Relaxed structures from a DFT study of BuNH2 adsorbed on bare W(110)

They can include metastable forms and reference structures, such as a clean host or a free molecule. Learned potentials proposed many of the starting structures, and made any amorphous part.

A slab (C4H11NW64), relaxed in r2SCAN+rVV10 with the first 32 atoms held:
80
Lattice="10.9511 0 0 -3.6504 10.3248 0 0 0 28" pbc="T T F"
W 0.913 1.291 5
W 3.65 1.291 5
W 6.388 1.291 5
W 9.126 1.291 5
W 0 3.872 5
W 2.738 3.872 5
W 5.476 3.872 5
W 8.213 3.872 5
W -0.913 6.453 5
W 1.825 6.453 5
W 4.563 6.453 5
W 7.301 6.453 5
W -1.825 9.034 5
W 0.913 9.034 5
W 3.65 9.034 5
W 6.388 9.034 5
W 0 0 7.235
W 2.738 0 7.235
W 5.476 0 7.235
W 8.213 0 7.235
W -0.913 2.581 7.235
W 1.825 2.581 7.235
W 4.563 2.581 7.235
W 7.301 2.581 7.235
W -1.825 5.162 7.235
W 0.913 5.162 7.235
W 3.65 5.162 7.235
W 6.388 5.162 7.235
W -2.738 7.744 7.235
W 0 7.744 7.235
W 2.738 7.744 7.235
W 5.476 7.744 7.235
W 0.911 1.29 9.478
W 3.651 1.289 9.475
W 6.388 1.293 9.473
W 9.126 1.291 9.479
W -0.003 3.872 9.473
W 2.736 3.871 9.475
W 5.461 3.881 9.484
W 8.213 3.871 9.474
W 1.839 6.443 9.484
W -0.912 6.454 9.477
W 4.563 6.455 9.474
W 7.303 6.452 9.478
W -1.824 9.034 9.483
W 0.913 9.033 9.475
W 3.651 9.037 9.473
W 6.389 9.035 9.479
W 8.212 0.003 11.643
W 10.95 -0.001 11.649
W 1.81 2.572 11.626
W 4.556 2.569 11.631
W 7.307 2.584 11.636
W 10.036 2.582 11.645
W -1.823 5.163 11.645
W 0.903 5.152 11.627
W 6.404 5.175 11.622
W -2.734 7.745 11.648
W 0.003 7.74 11.646
W 2.743 7.759 11.624
W 5.481 7.757 11.631
W -0.915 10.318 11.641
W 1.827 10.321 11.638
W 3.65 5.164 11.772
H 4.52 2.663 13.955
N 3.714 5.176 14.058
H 5.778 4.9 14.304
H 3.635 6.17 14.257
H 2.846 4.75 14.376
H 5.627 0.486 14.707
H 6.848 2.687 14.714
C 4.855 4.611 14.825
C 4.765 3.107 14.944
C 6.053 2.475 15.443
C 5.922 0.974 15.643
H 3.918 2.826 15.582
H 4.889 5.06 15.823
H 6.867 0.53 15.96
H 5.163 0.738 16.392
H 6.361 2.958 16.378

A slab (C4H11NW64), relaxed in r2SCAN+rVV10 with the first 32 atoms held:
80
Lattice="10.9511 0 0 -3.6504 10.3248 0 0 0 28" pbc="T T F"
W 0.913 1.291 5
W 3.65 1.291 5
W 6.388 1.291 5
W 9.126 1.291 5
W 0 3.872 5
W 2.738 3.872 5
W 5.476 3.872 5
W 8.213 3.872 5
W -0.913 6.453 5
W 1.825 6.453 5
W 4.563 6.453 5
W 7.301 6.453 5
W -1.825 9.034 5
W 0.913 9.034 5
W 3.65 9.034 5
W 6.388 9.034 5
W 0 0 7.235
W 2.738 0 7.235
W 5.476 0 7.235
W 8.213 0 7.235
W -0.913 2.581 7.235
W 1.825 2.581 7.235
W 4.563 2.581 7.235
W 7.301 2.581 7.235
W -1.825 5.162 7.235
W 0.913 5.162 7.235
W 3.65 5.162 7.235
W 6.388 5.162 7.235
W -2.738 7.744 7.235
W 0 7.744 7.235
W 2.738 7.744 7.235
W 5.476 7.744 7.235
W 0.911 1.289 9.473
W 3.648 1.289 9.475
W 6.374 1.301 9.486
W 9.125 1.29 9.474
W 0.002 3.872 9.475
W 2.752 3.861 9.485
W 5.476 3.872 9.475
W 8.216 3.872 9.475
W -0.913 6.451 9.482
W 1.824 6.452 9.476
W 4.562 6.456 9.472
W 7.3 6.454 9.477
W -1.825 9.033 9.48
W 0.914 9.033 9.478
W 3.652 9.035 9.473
W 6.388 9.034 9.479
W 10.948 -0.001 11.643
W -0.906 2.582 11.638
W 1.813 2.571 11.624
W 7.313 2.586 11.634
W -1.818 5.168 11.639
W 0.918 5.159 11.647
W 3.656 5.178 11.623
W 6.395 5.182 11.621
W 0 7.739 11.649
W 2.737 7.741 11.645
W 5.474 7.747 11.643
W -0.92 10.314 11.635
W 1.818 10.302 11.619
W 4.561 10.318 11.636
W -2.737 7.745 11.651
W 4.564 2.587 11.776
H 7.226 2.517 13.909
N 4.553 2.59 14.062
H 3.605 2.914 14.246
H 4.569 1.614 14.352
H 5.566 4.377 14.448
H 9.635 2.685 14.673
C 6.875 2.737 14.94
C 5.508 3.376 14.889
H 7.998 4.551 15.043
H 6.821 1.752 15.421
C 7.919 3.615 15.609
C 9.28 2.939 15.678
H 5.112 3.478 15.906
H -0.925 3.59 16.135
H 9.234 2.011 16.253
H 7.578 3.886 16.615

A slab (C4H11NW64), relaxed in r2SCAN+rVV10 with the first 32 atoms held:
80
Lattice="10.9511 0 0 -3.6504 10.3248 0 0 0 28" pbc="T T F"
W 0.913 1.291 5
W 3.65 1.291 5
W 6.388 1.291 5
W 9.126 1.291 5
W 0 3.872 5
W 2.738 3.872 5
W 5.476 3.872 5
W 8.213 3.872 5
W -0.913 6.453 5
W 1.825 6.453 5
W 4.563 6.453 5
W 7.301 6.453 5
W -1.825 9.034 5
W 0.913 9.034 5
W 3.65 9.034 5
W 6.388 9.034 5
W 0 0 7.235
W 2.738 0 7.235
W 5.476 0 7.235
W 8.213 0 7.235
W -0.913 2.581 7.235
W 1.825 2.581 7.235
W 4.563 2.581 7.235
W 7.301 2.581 7.235
W -1.825 5.162 7.235
W 0.913 5.162 7.235
W 3.65 5.162 7.235
W 6.388 5.162 7.235
W -2.738 7.744 7.235
W 0 7.744 7.235
W 2.738 7.744 7.235
W 5.476 7.744 7.235
W 0.912 1.29 9.479
W 3.65 1.288 9.475
W 6.388 1.293 9.473
W 9.124 1.291 9.481
W -0.002 3.872 9.476
W 2.737 3.87 9.477
W 5.462 3.882 9.485
W 8.212 3.871 9.476
W 1.84 6.444 9.487
W -0.911 6.454 9.475
W 4.565 6.453 9.472
W 7.304 6.452 9.473
W -1.824 9.033 9.48
W 0.913 9.032 9.475
W 3.649 9.037 9.473
W 6.389 9.035 9.476
W 0.003 0.002 11.649
W 5.477 0.002 11.641
W 8.213 0.009 11.638
W 1.818 2.569 11.633
W 4.559 2.561 11.621
W 7.296 2.586 11.646
W 10.035 2.582 11.646
W 0.896 5.149 11.624
W -1.825 5.163 11.644
W 6.399 5.172 11.627
W -2.731 7.744 11.642
W 0.003 7.739 11.645
W 2.743 7.759 11.628
W 5.488 7.755 11.617
W -0.911 10.322 11.645
W 3.651 5.163 11.777
N 3.613 5.08 14.063
H 3.905 7.668 14.103
H 3.687 4.08 14.234
H 2.665 5.331 14.34
H 5.566 5.74 14.433
H 4.602 9.99 14.81
C 4.587 5.812 14.919
H 6.175 8.049 14.986
C 4.187 7.261 15.091
H 3.29 7.335 15.717
C 5.308 8.125 15.653
C 4.894 9.583 15.785
H 4.659 5.317 15.893
H 5.711 10.199 16.164
H 4.041 9.696 16.457
H 5.629 7.732 16.625

A slab (C4H11NW64), relaxed in rev-vdW-DF2 with the first 32 atoms held:
80
Lattice="10.9873 0 0 -3.6624 10.3589 0 0 0 28.0924" pbc="T T F"
W 0.916 1.295 5.016
W 3.662 1.295 5.016
W 6.409 1.295 5.016
W 9.156 1.295 5.016
W 0 3.885 5.016
W 2.747 3.885 5.016
W 5.494 3.885 5.016
W 8.24 3.885 5.016
W -0.916 6.474 5.016
W 1.831 6.474 5.016
W 4.578 6.474 5.016
W 7.325 6.474 5.016
W -1.831 9.064 5.016
W 0.916 9.064 5.016
W 3.662 9.064 5.016
W 6.409 9.064 5.016
W 0 0 7.259
W 2.747 0 7.259
W 5.494 0 7.259
W 8.24 0 7.259
W -0.916 2.59 7.259
W 1.831 2.59 7.259
W 4.578 2.59 7.259
W 7.325 2.59 7.259
W -1.831 5.179 7.259
W 0.916 5.179 7.259
W 3.662 5.179 7.259
W 6.409 5.179 7.259
W -2.747 7.77 7.259
W 0 7.77 7.259
W 2.747 7.77 7.259
W 5.494 7.77 7.259
W 0.914 1.295 9.505
W 3.662 1.292 9.502
W 6.409 1.297 9.5
W 9.156 1.295 9.505
W -0.004 3.884 9.501
W 2.745 3.884 9.502
W 5.479 3.894 9.511
W 8.24 3.884 9.501
W -0.914 6.475 9.503
W 1.845 6.464 9.51
W 4.578 6.475 9.503
W 7.327 6.475 9.505
W -1.83 9.065 9.509
W 0.916 9.062 9.502
W 3.664 9.067 9.501
W 6.409 9.064 9.506
W 8.239 0.003 11.676
W 10.986 -0.001 11.681
W 1.816 2.579 11.661
W 4.57 2.577 11.662
W 7.33 2.592 11.667
W 10.068 2.591 11.677
W -1.829 5.18 11.676
W 0.906 5.169 11.659
W 6.425 5.192 11.656
W -2.743 7.77 11.68
W 0.004 7.766 11.677
W 2.753 7.786 11.658
W 5.5 7.783 11.666
W -0.917 10.352 11.675
W 1.832 10.355 11.669
W 3.664 5.179 11.796
H 4.538 2.682 14.011
N 3.713 5.209 14.095
H 3.638 6.216 14.283
H 2.83 4.789 14.412
H 5.783 4.923 14.351
H 5.641 0.498 14.803
H 6.853 2.712 14.851
C 4.85 4.642 14.877
C 4.753 3.136 15.012
C 6.027 2.501 15.558
H 3.879 2.861 15.631
C 5.891 0.995 15.756
H 4.883 5.108 15.877
H 6.829 0.553 16.122
H 5.093 0.755 16.476
H 6.305 2.988 16.51

A slab (C4H11NW64), relaxed in vdW-DF2 with the first 32 atoms held:
80
Lattice="11.2424 0 0 -3.7475 10.5994 0 0 0 28.7448" pbc="T T F"
W 0.937 1.325 5.133
W 3.747 1.325 5.133
W 6.558 1.325 5.133
W 9.369 1.325 5.133
W 0 3.975 5.133
W 2.811 3.975 5.133
W 5.622 3.975 5.133
W 8.431 3.975 5.133
W -0.937 6.625 5.133
W 1.873 6.625 5.133
W 4.684 6.625 5.133
W 7.495 6.625 5.133
W -1.874 9.274 5.133
W 0.937 9.274 5.133
W 3.747 9.274 5.133
W 6.558 9.274 5.133
W 0 0 7.428
W 2.811 0 7.428
W 5.622 0 7.428
W 8.431 0 7.428
W -0.937 2.65 7.428
W 1.873 2.65 7.428
W 4.684 2.65 7.428
W 7.495 2.65 7.428
W -1.874 5.299 7.428
W 0.937 5.299 7.428
W 3.747 5.299 7.428
W 6.558 5.299 7.428
W -2.811 7.95 7.428
W 0 7.95 7.428
W 2.811 7.95 7.428
W 5.622 7.95 7.428
W 0.936 1.325 9.729
W 3.747 1.322 9.726
W 6.559 1.327 9.724
W 9.369 1.325 9.73
W -0.004 3.974 9.726
W 2.81 3.975 9.729
W 5.605 3.985 9.737
W 8.431 3.974 9.725
W -0.935 6.626 9.726
W 1.89 6.613 9.736
W 4.684 6.624 9.73
W 7.497 6.625 9.728
W -1.873 9.275 9.733
W 0.936 9.272 9.726
W 3.748 9.278 9.726
W 6.558 9.274 9.73
W 1.859 2.638 11.937
W 4.676 2.634 11.932
W 7.496 2.653 11.944
W 0.923 5.287 11.933
W 6.574 5.314 11.932
W 2.816 7.97 11.931
W 5.629 7.964 11.942
W -0.938 10.593 11.95
W 1.874 10.597 11.946
W -0.001 -0.001 11.958
W 8.431 0.004 11.952
W 10.301 2.65 11.953
W -1.873 5.3 11.95
W 0.005 7.946 11.952
W -2.806 7.95 11.954
W 3.753 5.295 12.087
N 3.72 5.377 14.482
H 4.581 2.823 14.563
H 3.65 6.381 14.651
H 2.824 4.983 14.776
H 5.771 5.069 14.891
C 4.819 4.816 15.365
H 5.659 0.658 15.48
C 4.69 3.302 15.548
H 6.807 2.895 15.676
H 3.768 3.071 16.097
C 5.906 2.681 16.263
H 4.785 5.316 16.338
C 5.762 1.158 16.447
H 6.637 0.74 16.949
H 4.88 0.915 17.046
H 6.045 3.163 17.238
